Relaxed crystal structures

CoTe7Se8O32 (P1), relaxed in r2SCAN:
{"group": "P1", "cell": {"a": 8.019, "b": 9.705, "c": 9.855, "alpha": 80.51, "beta": 84.21, "gamma": 84.8}, "sites": [["Co", "1a", 0.7393, 0.7529, 0.7208], ["Te", "1a", 0.6217, 0.8424, 0.3985], ["Te", "1a", 1.007, -0.0026, 0.9885], ["Te", "1a", 0.8733, 0.0885, 0.6514], ["Te", "1a", 0.2424, 0.2539, 0.2445], ["Te", "1a", 0.12, 0.3492, 0.9029], ["Te", "1a", 0.4905, 0.5015, 0.4946], ["Te", "1a", 0.3773, 0.5973, 0.1508], ["Se", "1a", 0.933, 0.6697, 0.1956], ["Se", "1a", 0.8029, 0.2997, 0.3192], ["Se", "1a", 0.1852, 0.9172, 0.4447], ["Se", "1a", 0.0407, 0.5621, 0.5903], ["Se", "1a", 0.4343, 0.1697, 0.7], ["Se", "1a", 0.3483, 0.7939, 0.8207], ["Se", "1a", 0.6846, 0.4271, 0.9459], ["Se", "1a", 0.5688, 0.0517, 0.0697], ["O", "1a", 0.9694, 0.682, 0.6981], ["O", "1a", 0.1368, 0.6816, 0.2267], ["O", "1a", 0.8556, 0.7701, 0.3238], ["O", "1a", 0.6449, 0.713, 0.5757], ["O", "1a", 0.1648, 0.0308, 0.2982], ["O", "1a", 0.788, 0.1512, 0.4311], ["O", "1a", 0.7765, 0.9323, 0.6137], ["O", "1a", 0.2503, 0.5899, 0.5812], ["O", "1a", 0.2575, 0.9236, 0.9098], ["O", "1a", 0.3943, 0.9281, 0.4748], ["O", "1a", 0.1137, 0.0147, 0.5714], ["O", "1a", 0.9089, 0.9601, 0.8324], ["O", "1a", 0.4211, 0.2844, 0.551], ["O", "1a", 0.0305, 0.406, 0.6966], ["O", "1a", 0.0335, 0.1839, 0.8646], ["O", "1a", 0.5545, 0.8221, 0.8367], ["O", "1a", 0.4907, 0.1827, 0.1592], ["O", "1a", 0.6406, 0.1702, 0.7349], ["O", "1a", 0.3612, 0.271, 0.8233], ["O", "1a", 0.1496, 0.2155, 0.0865], ["O", "1a", 0.6814, 0.5533, 0.8111], ["O", "1a", 0.3144, 0.6464, 0.9357], ["O", "1a", 0.2706, 0.4387, 0.119], ["O", "1a", 0.7764, 0.0847, 0.0696], ["O", "1a", 0.7267, 0.4281, 0.4192], ["O", "1a", 0.8893, 0.4145, 0.993], ["O", "1a", 0.6096, 0.509, 0.0873], ["O", "1a", 0.3901, 0.4659, 0.3389], ["O", "1a", 0.9114, 0.7827, 0.049], ["O", "1a", 0.5516, 0.9053, 0.1906], ["O", "1a", 0.5187, 0.6858, 0.3598], ["O", "1a", 0.0109, 0.3356, 0.3234]]}

ReTe8Se7O32 (P1), relaxed in r2SCAN:
{"group": "P1", "cell": {"a": 8.343, "b": 9.696, "c": 9.592, "alpha": 80.69, "beta": 84.49, "gamma": 83.4}, "sites": [["Te", "1a", 0.7483, 0.7506, 0.7463], ["Te", "1a", 0.596, 0.8519, 0.3999], ["Te", "1a", 0.9998, -0.007, 1.0164], ["Te", "1a", 0.8742, 0.0958, 0.6664], ["Te", "1a", 0.241, 0.2659, 0.2486], ["Te", "1a", 0.1104, 0.3432, 0.897], ["Te", "1a", 0.4879, 0.4999, 0.5075], ["Te", "1a", 0.3912, 0.596, 0.1508], ["Re", "1a", 0.9521, 0.7134, 0.1589], ["Se", "1a", 0.7991, 0.3129, 0.3304], ["Se", "1a", 0.1733, 0.9279, 0.4597], ["Se", "1a", 0.0429, 0.5505, 0.5645], ["Se", "1a", 0.4272, 0.1783, 0.7107], ["Se", "1a", 0.3059, 0.8107, 0.8317], ["Se", "1a", 0.6681, 0.4072, 0.945], ["Se", "1a", 0.5345, 0.0551, 0.0819], ["O", "1a", 0.9704, 0.6744, 0.6789], ["O", "1a", 0.1432, 0.6791, 0.234], ["O", "1a", 0.8062, 0.7595, 0.3], ["O", "1a", 0.6522, 0.7199, 0.5849], ["O", "1a", 0.1601, 0.0406, 0.3091], ["O", "1a", 0.8202, 0.1608, 0.4465], ["O", "1a", 0.7883, 0.9366, 0.6211], ["O", "1a", 0.2375, 0.5843, 0.565], ["O", "1a", 0.2278, 0.9166, 0.9628], ["O", "1a", 0.3714, 0.9266, 0.4975], ["O", "1a", 0.1017, 0.0324, 0.5901], ["O", "1a", 0.9128, 0.9515, 0.8534], ["O", "1a", 0.4285, 0.2822, 0.5499], ["O", "1a", 0.0341, 0.3966, 0.6737], ["O", "1a", 0.0637, 0.171, 0.8544], ["O", "1a", 0.4958, 0.8543, 0.824], ["O", "1a", 0.4662, 0.1781, 0.1979], ["O", "1a", 0.621, 0.1706, 0.7528], ["O", "1a", 0.3478, 0.3024, 0.8201], ["O", "1a", 0.1623, 0.2205, 0.0849], ["O", "1a", 0.6857, 0.5279, 0.7983], ["O", "1a", 0.3138, 0.6495, 0.9308], ["O", "1a", 0.2853, 0.4412, 0.1155], ["O", "1a", 0.7312, 0.0688, 0.089], ["O", "1a", 0.7198, 0.4332, 0.4447], ["O", "1a", 0.858, 0.3577, 0.9922], ["O", "1a", 0.61, 0.5146, 0.0781], ["O", "1a", 0.4135, 0.4625, 0.3364], ["O", "1a", 0.9168, 0.6512, 0.0109], ["O", "1a", 0.5051, 0.9021, 0.1931], ["O", "1a", 0.5008, 0.6899, 0.3775], ["O", "1a", -0.0144, 0.3693, 0.3027]]}

CoTe7Se8O32 (P1), relaxed in HSEsol:
{"group": "P1", "cell": {"a": 7.939, "b": 9.638, "c": 9.745, "alpha": 80.83, "beta": 84.4, "gamma": 84.77}, "sites": [["Co", "1a", 0.7432, 0.7524, 0.7302], ["Te", "1a", 0.6248, 0.8357, 0.4104], ["Te", "1a", 1.0083, -0.0003, 0.987], ["Te", "1a", 0.8709, 0.0872, 0.649], ["Te", "1a", 0.2442, 0.2564, 0.2459], ["Te", "1a", 0.1216, 0.3489, 0.905], ["Te", "1a", 0.4895, 0.4999, 0.4975], ["Te", "1a", 0.3776, 0.5975, 0.153], ["Se", "1a", 0.9295, 0.6732, 0.1995], ["Se", "1a", 0.8025, 0.2988, 0.3184], ["Se", "1a", 0.1948, 0.9167, 0.445], ["Se", "1a", 0.0399, 0.5627, 0.5937], ["Se", "1a", 0.433, 0.1689, 0.699], ["Se", "1a", 0.3499, 0.7931, 0.8216], ["Se", "1a", 0.6855, 0.4273, 0.9485], ["Se", "1a", 0.571, 0.052, 0.0769], ["O", "1a", 0.9727, 0.6834, 0.7006], ["O", "1a", 0.1343, 0.6822, 0.2268], ["O", "1a", 0.8571, 0.7724, 0.332], ["O", "1a", 0.6461, 0.7085, 0.5802], ["O", "1a", 0.1797, 0.0304, 0.299], ["O", "1a", 0.7897, 0.1507, 0.4308], ["O", "1a", 0.7747, 0.9314, 0.6107], ["O", "1a", 0.2503, 0.5877, 0.5815], ["O", "1a", 0.2535, 0.923, 0.9081], ["O", "1a", 0.4033, 0.9281, 0.4827], ["O", "1a", 0.1152, 0.012, 0.5701], ["O", "1a", 0.907, 0.9608, 0.8322], ["O", "1a", 0.4187, 0.2847, 0.5517], ["O", "1a", 0.0309, 0.4081, 0.701], ["O", "1a", 0.0341, 0.1844, 0.8651], ["O", "1a", 0.5535, 0.8249, 0.8388], ["O", "1a", 0.4916, 0.1875, 0.1592], ["O", "1a", 0.6401, 0.1696, 0.7315], ["O", "1a", 0.3604, 0.2689, 0.8235], ["O", "1a", 0.1519, 0.2152, 0.0877], ["O", "1a", 0.6837, 0.5555, 0.8161], ["O", "1a", 0.3175, 0.6479, 0.9388], ["O", "1a", 0.2699, 0.4397, 0.1201], ["O", "1a", 0.7766, 0.0894, 0.0672], ["O", "1a", 0.7244, 0.4253, 0.4186], ["O", "1a", 0.8897, 0.4132, 0.9955], ["O", "1a", 0.6085, 0.5081, 0.0903], ["O", "1a", 0.3888, 0.4667, 0.3399], ["O", "1a", 0.905, 0.7875, 0.0555], ["O", "1a", 0.5614, 0.9117, 0.2056], ["O", "1a", 0.5193, 0.6848, 0.3631], ["O", "1a", 0.0099, 0.3343, 0.3223]]}

MnTe7Se8O32 (P1), relaxed in r2SCAN:
{"group": "P1", "cell": {"a": 7.953, "b": 9.663, "c": 9.744, "alpha": 80.97, "beta": 85.15, "gamma": 85.41}, "sites": [["Mn", "1a", 0.7656, 0.7801, 0.7338], ["Te", "1a", 0.6284, 0.8403, 0.4199], ["Te", "1a", 0.9925, -0.0136, 0.989], ["Te", "1a", 0.8729, 0.1024, 0.642], ["Te", "1a", 0.2517, 0.2522, 0.2418], ["Te", "1a", 0.1116, 0.3415, 0.9026], ["Te", "1a", 0.4858, 0.4928, 0.5054], ["Te", "1a", 0.3829, 0.5977, 0.1523], ["Se", "1a", 0.9324, 0.6674, 0.2019], ["Se", "1a", 0.8042, 0.3011, 0.3183], ["Se", "1a", 0.1888, 0.9214, 0.4494], ["Se", "1a", 0.0354, 0.5692, 0.5846], ["Se", "1a", 0.4265, 0.1678, 0.6995], ["Se", "1a", 0.3646, 0.792, 0.8143], ["Se", "1a", 0.6931, 0.4672, 0.938], ["Se", "1a", 0.558, 0.0393, 0.0717], ["O", "1a", 0.9884, 0.7115, 0.6723], ["O", "1a", 0.1413, 0.6868, 0.2177], ["O", "1a", 0.8622, 0.7576, 0.3367], ["O", "1a", 0.66, 0.7126, 0.6067], ["O", "1a", 0.1757, 0.0294, 0.297], ["O", "1a", 0.7937, 0.1502, 0.434], ["O", "1a", 0.7767, 0.9402, 0.6047], ["O", "1a", 0.2515, 0.5725, 0.592], ["O", "1a", 0.2571, 0.9014, 0.9152], ["O", "1a", 0.3946, 0.9312, 0.4902], ["O", "1a", 0.1105, 0.0304, 0.5679], ["O", "1a", 0.8984, 0.9478, 0.8255], ["O", "1a", 0.4067, 0.2771, 0.5461], ["O", "1a", -0.0099, 0.4248, 0.701], ["O", "1a", 0.0336, 0.1752, 0.8557], ["O", "1a", 0.5643, 0.851, 0.8245], ["O", "1a", 0.4912, 0.1775, 0.1605], ["O", "1a", 0.6356, 0.1786, 0.7265], ["O", "1a", 0.3543, 0.2778, 0.8177], ["O", "1a", 0.1508, 0.2119, 0.0836], ["O", "1a", 0.774, 0.6223, 0.8752], ["O", "1a", 0.3702, 0.6347, 0.9235], ["O", "1a", 0.2736, 0.4401, 0.1149], ["O", "1a", 0.7725, 0.0735, 0.0671], ["O", "1a", 0.7265, 0.4253, 0.4213], ["O", "1a", 0.8708, 0.3769, 1.0019], ["O", "1a", 0.6149, 0.4965, 0.103], ["O", "1a", 0.3881, 0.4673, 0.3413], ["O", "1a", 0.894, 0.7858, 0.0583], ["O", "1a", 0.543, 0.8981, 0.1937], ["O", "1a", 0.5177, 0.6836, 0.3851], ["O", "1a", 0.0118, 0.3375, 0.3207]]}

CrTe8Se7O32 (P1), relaxed in r2SCAN:
{"group": "P1", "cell": {"a": 8.279, "b": 9.576, "c": 9.734, "alpha": 80.19, "beta": 83.66, "gamma": 85.11}, "sites": [["Te", "1a", 0.7483, 0.7506, 0.7463], ["Te", "1a", 0.6365, 0.847, 0.3972], ["Te", "1a", 1.0051, -0.0076, 0.9991], ["Te", "1a", 0.8932, 0.0994, 0.6565], ["Te", "1a", 0.2519, 0.2502, 0.2456], ["Te", "1a", 0.127, 0.3488, 0.8966], ["Te", "1a", 0.4969, 0.5009, 0.5052], ["Te", "1a", 0.3763, 0.6026, 0.1609], ["Cr", "1a", 0.9589, 0.6728, 0.2055], ["Se", "1a", 0.8045, 0.3552, 0.2988], ["Se", "1a", 0.1981, 0.9212, 0.4616], ["Se", "1a", 0.0548, 0.5547, 0.5725], ["Se", "1a", 0.4457, 0.1692, 0.7092], ["Se", "1a", 0.3064, 0.8011, 0.8264], ["Se", "1a", 0.6846, 0.4226, 0.9475], ["Se", "1a", 0.5515, 0.0573, 0.0752], ["O", "1a", 0.9764, 0.678, 0.6818], ["O", "1a", 0.1639, 0.672, 0.2446], ["O", "1a", 0.853, 0.7619, 0.335], ["O", "1a", 0.659, 0.7221, 0.5838], ["O", "1a", 0.1992, 0.0265, 0.3032], ["O", "1a", 0.9236, 0.2244, 0.3741], ["O", "1a", 0.7987, 0.9495, 0.6008], ["O", "1a", 0.2491, 0.5955, 0.5706], ["O", "1a", 0.2318, 0.9273, 0.9377], ["O", "1a", 0.3915, 0.9188, 0.5013], ["O", "1a", 0.1212, 0.0383, 0.5801], ["O", "1a", 0.9158, 0.9657, 0.8315], ["O", "1a", 0.4417, 0.2756, 0.5506], ["O", "1a", 0.0484, 0.3988, 0.6847], ["O", "1a", 0.0523, 0.1776, 0.8607], ["O", "1a", 0.5032, 0.839, 0.8228], ["O", "1a", 0.4755, 0.178, 0.1977], ["O", "1a", 0.6407, 0.1702, 0.7477], ["O", "1a", 0.3627, 0.2884, 0.82], ["O", "1a", 0.1587, 0.2152, 0.087], ["O", "1a", 0.6839, 0.5398, 0.7917], ["O", "1a", 0.2936, 0.6496, 0.94], ["O", "1a", 0.3041, 0.4326, 0.1166], ["O", "1a", 0.7444, 0.0999, 0.0643], ["O", "1a", 0.7261, 0.4315, 0.4463], ["O", "1a", 0.8868, 0.4037, 0.9748], ["O", "1a", 0.6279, 0.5315, 0.0662], ["O", "1a", 0.4125, 0.4633, 0.3415], ["O", "1a", 0.9407, 0.7785, 0.0453], ["O", "1a", 0.5509, 0.8994, 0.1815], ["O", "1a", 0.5305, 0.6871, 0.3699], ["O", "1a", -0.0487, 0.4789, 0.2365]]}

NiTe7Se8O32 (P1), relaxed in r2SCAN:
{"group": "P1", "cell": {"a": 7.919, "b": 9.467, "c": 9.935, "alpha": 82.98, "beta": 85.08, "gamma": 86.36}, "sites": [["Ni", "1a", 0.7663, 0.7382, 0.7228], ["Te", "1a", 0.6242, 0.8469, 0.398], ["Te", "1a", 0.992, -0.0069, 0.9832], ["Te", "1a", 0.8615, 0.0813, 0.6499], ["Te", "1a", 0.2492, 0.2501, 0.2539], ["Te", "1a", 0.1172, 0.3464, 0.9244], ["Te", "1a", 0.525, 0.5297, 0.5009], ["Te", "1a", 0.3732, 0.6205, 0.1172], ["Se", "1a", 0.9239, 0.6748, 0.1859], ["Se", "1a", 0.7927, 0.3183, 0.3354], ["Se", "1a", 0.1748, 0.9245, 0.4462], ["Se", "1a", 0.1014, 0.5522, 0.5793], ["Se", "1a", 0.4374, 0.2376, 0.7026], ["Se", "1a", 0.3544, 0.7998, 0.8123], ["Se", "1a", 0.6964, 0.4301, 0.9491], ["Se", "1a", 0.5498, 0.0443, 0.0718], ["O", "1a", 1.0124, 0.6827, 0.6639], ["O", "1a", 0.1333, 0.7019, 0.1984], ["O", "1a", 0.8564, 0.782, 0.3132], ["O", "1a", 0.6376, 0.684, 0.5677], ["O", "1a", 0.1673, 0.0342, 0.2974], ["O", "1a", 0.7581, 0.1716, 0.4438], ["O", "1a", 0.7843, 0.9186, 0.5972], ["O", "1a", 0.3149, 0.6126, 0.5859], ["O", "1a", 0.259, 0.9218, 0.9105], ["O", "1a", 0.3824, 0.9281, 0.4795], ["O", "1a", 0.1038, 0.0414, 0.5629], ["O", "1a", 0.9085, 0.9472, 0.8214], ["O", "1a", 0.5506, 0.3984, 0.6692], ["O", "1a", 0.1099, 0.4013, 0.6878], ["O", "1a", 0.0255, 0.1846, 0.867], ["O", "1a", 0.5578, 0.8108, 0.8364], ["O", "1a", 0.4892, 0.1794, 0.1715], ["O", "1a", 0.5981, 0.1234, 0.7461], ["O", "1a", 0.3623, 0.2625, 0.8649], ["O", "1a", 0.1545, 0.2122, 0.0924], ["O", "1a", 0.7707, 0.5457, 0.8243], ["O", "1a", 0.3096, 0.6399, 0.929], ["O", "1a", 0.2784, 0.4416, 0.1302], ["O", "1a", 0.7624, 0.0817, 0.0563], ["O", "1a", 0.7592, 0.4609, 0.4404], ["O", "1a", 0.8772, 0.3832, 1.0329], ["O", "1a", 0.6087, 0.5363, 0.0739], ["O", "1a", 0.424, 0.4091, 0.407], ["O", "1a", 0.8858, 0.7804, 0.0415], ["O", "1a", 0.5429, 0.9002, 0.1901], ["O", "1a", 0.5219, 0.6814, 0.3479], ["O", "1a", 0.008, 0.3321, 0.3299]]}

CuTe7Se8O32 (P1), relaxed in r2SCAN:
{"group": "P1", "cell": {"a": 7.946, "b": 9.487, "c": 10.06, "alpha": 82.02, "beta": 83.8, "gamma": 86.15}, "sites": [["Cu", "1a", 0.7771, 0.7386, 0.7414], ["Te", "1a", 0.6226, 0.8348, 0.3999], ["Te", "1a", 0.9951, -0.0043, 0.9836], ["Te", "1a", 0.8623, 0.0774, 0.6514], ["Te", "1a", 0.2452, 0.2467, 0.253], ["Te", "1a", 0.1265, 0.347, 0.924], ["Te", "1a", 0.515, 0.5232, 0.4948], ["Te", "1a", 0.3717, 0.6184, 0.1159], ["Se", "1a", 0.9261, 0.6715, 0.182], ["Se", "1a", 0.7913, 0.3073, 0.3339], ["Se", "1a", 0.176, 0.9205, 0.4476], ["Se", "1a", 0.0922, 0.555, 0.5937], ["Se", "1a", 0.438, 0.2263, 0.7017], ["Se", "1a", 0.3721, 0.799, 0.8113], ["Se", "1a", 0.6982, 0.4256, 0.948], ["Se", "1a", 0.5588, 0.0434, 0.0737], ["O", "1a", 1.0164, 0.6791, 0.6911], ["O", "1a", 0.1346, 0.706, 0.1895], ["O", "1a", 0.855, 0.7695, 0.3128], ["O", "1a", 0.6294, 0.6714, 0.5602], ["O", "1a", 0.1679, 0.0289, 0.2984], ["O", "1a", 0.7517, 0.1641, 0.447], ["O", "1a", 0.7915, 0.9096, 0.6075], ["O", "1a", 0.3065, 0.6087, 0.5857], ["O", "1a", 0.27, 0.9253, 0.8966], ["O", "1a", 0.3837, 0.9234, 0.4765], ["O", "1a", 0.1061, 0.0379, 0.561], ["O", "1a", 0.9095, 0.9538, 0.8261], ["O", "1a", 0.5436, 0.3889, 0.6604], ["O", "1a", 0.1039, 0.399, 0.6962], ["O", "1a", 0.0258, 0.1883, 0.8728], ["O", "1a", 0.5717, 0.8098, 0.8461], ["O", "1a", 0.4895, 0.1811, 0.1641], ["O", "1a", 0.6026, 0.1162, 0.7443], ["O", "1a", 0.3661, 0.2517, 0.8627], ["O", "1a", 0.1507, 0.2114, 0.095], ["O", "1a", 0.7349, 0.5434, 0.813], ["O", "1a", 0.3153, 0.6413, 0.9292], ["O", "1a", 0.2706, 0.4422, 0.1326], ["O", "1a", 0.7729, 0.083, 0.0642], ["O", "1a", 0.7482, 0.4539, 0.4281], ["O", "1a", 0.8892, 0.4059, 1.0184], ["O", "1a", 0.6056, 0.5247, 0.0733], ["O", "1a", 0.4079, 0.4065, 0.4063], ["O", "1a", 0.8816, 0.7822, 0.0433], ["O", "1a", 0.546, 0.9013, 0.1932], ["O", "1a", 0.5129, 0.6785, 0.3437], ["O", "1a", 0.006, 0.3229, 0.3336]]}

WTe8Se7O32 (P1), relaxed in r2SCAN:
{"group": "P1", "cell": {"a": 8.262, "b": 9.664, "c": 9.85, "alpha": 81.7, "beta": 83.03, "gamma": 86.28}, "sites": [["Te", "1a", 0.7483, 0.7506, 0.7463], ["Te", "1a", 0.6106, 0.8362, 0.422], ["Te", "1a", 0.9738, -0.0085, 0.9819], ["Te", "1a", 0.8602, 0.1061, 0.596], ["Te", "1a", 0.2579, 0.2439, 0.2337], ["Te", "1a", 0.1157, 0.3336, 0.9048], ["Te", "1a", 0.4717, 0.4905, 0.495], ["Te", "1a", 0.3873, 0.5912, 0.1344], ["W", "1a", 0.9403, 0.6225, 0.2204], ["Se", "1a", 0.7667, 0.403, 0.2702], ["Se", "1a", 0.194, 0.9188, 0.4471], ["Se", "1a", 0.027, 0.5343, 0.5794], ["Se", "1a", 0.407, 0.1677, 0.6844], ["Se", "1a", 0.3007, 0.8056, 0.8362], ["Se", "1a", 0.6785, 0.4031, 0.9228], ["Se", "1a", 0.5362, 0.0383, 0.0657], ["O", "1a", 0.9713, 0.6764, 0.672], ["O", "1a", 0.1553, 0.6441, 0.2293], ["O", "1a", 0.8391, 0.7254, 0.3443], ["O", "1a", 0.6296, 0.7108, 0.5978], ["O", "1a", 0.216, 0.0169, 0.2907], ["O", "1a", 0.8336, 0.1391, 0.4155], ["O", "1a", 0.7806, 0.9192, 0.6075], ["O", "1a", 0.221, 0.5819, 0.5352], ["O", "1a", 0.2136, 0.915, 0.9547], ["O", "1a", 0.3888, 0.9194, 0.501], ["O", "1a", 0.1096, 0.0322, 0.5573], ["O", "1a", 0.9178, 0.9221, 0.8331], ["O", "1a", 0.3779, 0.2798, 0.5378], ["O", "1a", 0.0409, 0.3907, 0.698], ["O", "1a", 0.0339, 0.1642, 0.8636], ["O", "1a", 0.4946, 0.8496, 0.8345], ["O", "1a", 0.4782, 0.1792, 0.1745], ["O", "1a", 0.6084, 0.1738, 0.6932], ["O", "1a", 0.3429, 0.276, 0.813], ["O", "1a", 0.1515, 0.2016, 0.085], ["O", "1a", 0.7051, 0.512, 0.7746], ["O", "1a", 0.2934, 0.6461, 0.9386], ["O", "1a", 0.2983, 0.4227, 0.1025], ["O", "1a", 0.7229, 0.0974, 0.0082], ["O", "1a", 0.7052, 0.418, 0.4461], ["O", "1a", 0.868, 0.385, 0.9839], ["O", "1a", 0.6034, 0.5243, 0.0332], ["O", "1a", 0.427, 0.4525, 0.3181], ["O", "1a", 0.9045, 0.6917, 0.0555], ["O", "1a", 0.5689, 0.9, 0.1814], ["O", "1a", 0.5063, 0.6837, 0.3762], ["O", "1a", -0.0171, 0.4181, 0.2691]]}
